Relaxed crystal structures

Ag2RuOsO6 (Imma), relaxed in r2SCAN:
{"group": "Imma", "cell": {"a": 7.193, "b": 7.221, "c": 10.021}, "sites": [["Ag", "4b", 0, 0, 0.5], ["Ag", "4d", 0.25, 0.25, 0.75], ["Ru", "4a", 0, 0, 0], ["Os", "4c", 0.25, 0.25, 0.25], ["O", "4e", 0, 0.25, 0.913], ["O", "4e", 0, 0.25, 0.3308], ["O", "16j", 0.1912, 0.0629, 0.1249]]}

Ag2RuTaO6 (P21/c), relaxed in r2SCAN:
{"group": "P2_1/n", "cell": {"a": 5.455, "b": 5.465, "c": 7.785, "beta": 90.07}, "sites": [["Ag", "4e", 0.4995, 0.5056, 0.2499], ["Ta", "2c", 0, 0.5, 0], ["Ru", "2b", 0.5, 0, 0], ["O", "4e", 0.2044, 0.1993, 0.9825], ["O", "4e", 0.3011, 0.7047, 0.983], ["O", "4e", 0.465, 0.9918, 0.2476]]}
